Relaxed structures: P63/mmc Mg(0001) on I-42d MgGeAs2(110)

16 cells of Mg(0001) on 3 of MgGeAs2(110), with [10-10] along [001]; the film is strained by +1.7% and +0.3% in the plane and −0.4% along its normal. The learned potential PET-MAD placed the film on the substrate, for up to three pairs of terminations. DFT then relaxed up to 6 Å on each side of the interface, with the rest of the substrate held and the rest of the film rigid, and the same atoms of each slab alone.

The interface (As66Ge33Mg113), relaxed in r2SCAN+rVV10:
212
Lattice="-8.8169 6.695 0 -3.2172 -13.3899 0 0 0 48" pbc="T T F"
As -9.566 -6.06 6.948
As -2.616 -6.06 6.948
As -4.482 0.635 6.948
As -4.948 -9.201 7.318
As -6.815 -2.506 7.318
As -8.681 4.189 7.318
Mg -9.218 -3.608 7.723
Mg -2.268 -3.608 7.723
Mg -4.134 3.087 7.723
Ge -11.545 -6.854 7.814
Ge -4.595 -6.854 7.814
Ge -6.462 -0.159 7.814
As -4.279 -12.514 9.325
Mg -8.61 -6.686 9.345
Mg -1.66 -6.686 9.345
As -6.146 -5.819 9.325
Mg -3.526 0.009 9.345
As -8.012 0.876 9.325
Ge -4.128 -10.078 9.44
Ge -5.995 -3.383 9.44
Ge -7.862 3.312 9.44
As -10.646 -2.58 9.608
As -3.696 -2.58 9.608
As -5.562 4.115 9.608
As -5.286 -9.304 11.46
As -7.153 -2.609 11.46
As -9.019 4.086 11.46
Ge -7.604 -10.039 11.587
Mg -5.093 -6.704 11.577
As -9.583 -5.782 11.644
As -2.633 -5.782 11.644
Ge -9.47 -3.344 11.587
Ge -2.52 -3.344 11.587
Mg -6.96 -0.009 11.577
Mg -0.009 -0.009 11.577
As -4.499 0.913 11.644
As -8.665 -9.123 13.571
As -10.532 -2.428 13.571
As -3.581 -2.428 13.571
Mg -4.151 -10.043 13.675
Ge -8.559 -6.695 13.675
Ge -1.609 -6.695 13.675
Mg -6.017 -3.348 13.675
Ge -3.475 0 13.675
Mg -7.884 3.348 13.675
As -6.249 -5.941 13.778
As -8.115 0.754 13.778
As -1.165 0.754 13.778
As -9.724 -5.941 15.672
As -2.773 -5.941 15.672
As -4.64 0.754 15.672
Ge -5.084 -6.695 15.776
Mg -9.492 -3.347 15.776
Mg -2.542 -3.348 15.776
Ge -6.95 0 15.776
Ge 0 0 15.776
Mg -4.408 3.348 15.776
As -5.19 -9.123 15.88
As -7.056 -2.428 15.88
As -8.923 4.267 15.88
As -4.256 -12.47 17.774
As -6.123 -5.775 17.774
As -7.99 0.92 17.774
Ge -4.151 -10.043 17.878
Mg -8.559 -6.695 17.878
Mg -1.609 -6.695 17.878
Ge -6.017 -3.348 17.878
Mg -3.475 0 17.878
Ge -7.884 3.348 17.878
As -10.657 -2.593 17.981
As -3.707 -2.593 17.981
As -5.573 4.102 17.981
As -5.315 -9.288 19.875
As -7.182 -2.593 19.875
As -9.049 4.102 19.875
Mg -5.084 -6.695 19.979
Ge -9.492 -3.347 19.979
Ge -2.542 -3.348 19.979
Mg -6.95 0 19.979
Mg 0 0 19.979
Ge -4.408 3.348 19.979
As -9.598 -5.775 20.083
As -2.648 -5.775 20.083
As -4.514 0.92 20.083
As -8.665 -9.123 21.977
As -10.532 -2.428 21.977
As -3.581 -2.428 21.977
Mg -4.151 -10.043 22.081
Ge -8.559 -6.695 22.081
Ge -1.609 -6.695 22.081
Mg -6.017 -3.348 22.081
Ge -3.475 0 22.081
Mg -7.884 3.348 22.081
As -6.249 -5.941 22.185
As -8.115 0.754 22.185
As -1.165 0.754 22.185
Ge -5.057 -6.724 24.144
As -9.757 -5.928 24.059
As -2.775 -5.921 24.065
Mg -9.454 -3.357 24.147
As -4.605 0.727 24.132
Mg -2.531 -3.313 24.193
Ge -6.928 0.007 24.172
Ge -0.033 -0.021 24.188
Mg -4.389 3.325 24.165
As -5.167 -9.143 24.305
As -7.035 -2.425 24.295
As -8.907 4.254 24.31
As -6.065 -5.791 26.133
As -8.024 0.948 26.125
As -4.284 -12.463 26.195
Mg -1.62 -6.738 26.249
Mg -8.534 -6.647 26.232
Ge -5.906 -3.356 26.244
Ge -4.056 -10.033 26.29
As -5.58 4.156 26.318
As -10.561 -2.632 26.364
As -3.644 -2.519 26.413
Ge -7.889 3.394 26.365
Mg -3.579 0.108 26.524
Mg -4.84 -6.783 28.176
Mg -11.723 -6.611 28.207
Mg -7.004 -0.111 28.216
Ge -7.756 -9.737 28.444
As -5.239 -9.421 28.388
As -7.001 -2.752 28.376
Ge -2.722 -3.433 28.495
Ge -9.536 -3.248 28.52
As -9.053 4.132 28.47
As -2.37 -5.951 28.623
As -9.22 -5.79 28.605
As -4.668 1.069 28.83
Mg -7.015 -5.082 30.258
Mg -4.494 -10.946 30.535
Mg -2.568 -8.403 30.51
Mg -5.112 -2.539 30.509
Mg -8.941 -7.64 30.592
Mg -9.451 0.78 30.639
Mg -3.191 -0.017 30.749
Mg -7.722 3.326 30.691
Mg -5.791 -7.96 30.818
Mg -3.933 -5.458 30.762
Mg -10.314 -4.705 30.8
Mg -8.279 -2.009 30.8
Mg -2.032 -2.862 30.996
Mg -0.161 -0.455 31.044
Mg -6.373 0.449 30.973
Mg -4.531 2.889 30.985
Mg -2.882 -10.179 33.221
Mg -7.301 -6.832 33.215
Mg -5.392 -4.323 33.184
Mg -8.5 -3.939 33.193
Mg -6.013 -9.767 33.3
Mg -4.101 -7.275 33.278
Mg -10.425 -6.432 33.35
Mg -2.219 -4.774 33.306
Mg -3.522 -1.774 33.32
Mg -6.617 -1.415 33.331
Mg -9.797 -0.986 33.255
Mg -7.91 1.548 33.326
Mg -6.028 4.061 33.296
Mg -1.609 0.736 33.356
Mg -4.73 1.114 33.428
Mg -9.152 4.452 33.407
Mg -4.597 -10.864 35.858
Mg -2.69 -8.354 35.858
Mg -5.848 -7.935 35.858
Mg -9.005 -7.517 35.858
Mg -3.941 -5.425 35.858
Mg -7.099 -5.006 35.858
Mg -10.256 -4.588 35.858
Mg -2.035 -2.914 35.858
Mg -5.192 -2.496 35.858
Mg -8.35 -2.077 35.858
Mg -0.129 -0.404 35.858
Mg -3.286 0.015 35.858
Mg -6.443 0.433 35.858
Mg -9.601 0.852 35.858
Mg -4.537 2.944 35.858
Mg -7.694 3.362 35.858
Mg -2.898 -10.175 38.443
Mg -6.056 -9.756 38.443
Mg -4.149 -7.245 38.443
Mg -7.307 -6.827 38.443
Mg -10.464 -6.409 38.443
Mg -2.243 -4.735 38.443
Mg -5.4 -4.316 38.443
Mg -8.558 -3.898 38.443
Mg -3.494 -1.806 38.443
Mg -6.651 -1.387 38.443
Mg -9.809 -0.969 38.443
Mg -1.587 0.705 38.443
Mg -4.745 1.123 38.443
Mg -7.902 1.542 38.443
Mg -5.996 4.052 38.443
Mg -9.153 4.471 38.443
Mg -4.596 -10.863 41.047
Mg -2.69 -8.353 41.047
Mg -5.847 -7.934 41.047
Mg -9.005 -7.516 41.047
Mg -3.941 -5.424 41.047
Mg -7.098 -5.005 41.047
Mg -10.256 -4.587 41.047
Mg -2.034 -2.913 41.047
Mg -5.192 -2.495 41.047
Mg -8.349 -2.076 41.047
Mg -0.128 -0.403 41.047
Mg -3.285 0.016 41.047
Mg -6.443 0.434 41.047
Mg -9.6 0.853 41.047
Mg -4.536 2.945 41.047
Mg -7.694 3.364 41.047

The strained slab of P63/mmc Mg(0001) alone (Mg80), relaxed in r2SCAN+rVV10:
80
Lattice="-8.8169 6.695 0 -3.2172 -13.3899 0 0 0 24" pbc="T T F"
Mg -4.596 -10.863 6.819
Mg -2.687 -8.351 6.816
Mg -5.846 -7.934 6.816
Mg -9.006 -7.517 6.813
Mg -3.941 -5.423 6.817
Mg -7.098 -5.005 6.819
Mg -10.256 -4.587 6.817
Mg -2.034 -2.912 6.818
Mg -5.193 -2.493 6.818
Mg -8.347 -2.075 6.817
Mg -0.128 -0.405 6.815
Mg -3.285 0.014 6.814
Mg -6.442 0.434 6.817
Mg -9.599 0.852 6.814
Mg -4.535 2.945 6.818
Mg -7.694 3.363 6.815
Mg -2.89 -10.175 9.419
Mg -6.048 -9.757 9.42
Mg -4.145 -7.247 9.417
Mg -7.301 -6.829 9.416
Mg -10.456 -6.411 9.418
Mg -2.237 -4.738 9.417
Mg -5.394 -4.318 9.419
Mg -8.552 -3.898 9.418
Mg -3.487 -1.807 9.419
Mg -6.643 -1.389 9.417
Mg -9.801 -0.968 9.417
Mg -1.578 0.702 9.415
Mg -4.736 1.121 9.417
Mg -7.896 1.54 9.416
Mg -5.989 4.048 9.418
Mg -9.145 4.468 9.42
Mg -4.597 -10.864 11.998
Mg -2.691 -8.354 11.998
Mg -5.848 -7.935 11.998
Mg -9.006 -7.517 11.998
Mg -3.942 -5.425 11.998
Mg -7.099 -5.006 11.998
Mg -10.257 -4.588 11.998
Mg -2.035 -2.914 11.998
Mg -5.193 -2.496 11.998
Mg -8.35 -2.077 11.998
Mg -0.129 -0.403 11.998
Mg -3.286 0.015 11.998
Mg -6.444 0.433 11.998
Mg -9.601 0.852 11.998
Mg -4.537 2.944 11.998
Mg -7.695 3.363 11.998
Mg -2.899 -10.175 14.583
Mg -6.056 -9.756 14.583
Mg -4.15 -7.245 14.583
Mg -7.307 -6.827 14.583
Mg -10.464 -6.409 14.583
Mg -2.243 -4.735 14.583
Mg -5.401 -4.316 14.583
Mg -8.558 -3.898 14.583
Mg -3.494 -1.806 14.583
Mg -6.652 -1.387 14.583
Mg -9.809 -0.969 14.583
Mg -1.588 0.705 14.583
Mg -4.745 1.123 14.583
Mg -7.903 1.542 14.583
Mg -5.996 4.052 14.583
Mg -9.154 4.471 14.583
Mg -4.597 -10.863 17.187
Mg -2.69 -8.353 17.187
Mg -5.848 -7.934 17.187
Mg -9.005 -7.516 17.187
Mg -3.941 -5.424 17.187
Mg -7.099 -5.005 17.187
Mg -10.256 -4.587 17.187
Mg -2.035 -2.913 17.187
Mg -5.192 -2.494 17.187
Mg -8.35 -2.076 17.187
Mg -0.128 -0.402 17.187
Mg -3.286 0.016 17.187
Mg -6.443 0.434 17.187
Mg -9.601 0.853 17.187
Mg -4.537 2.945 17.187
Mg -7.694 3.364 17.187
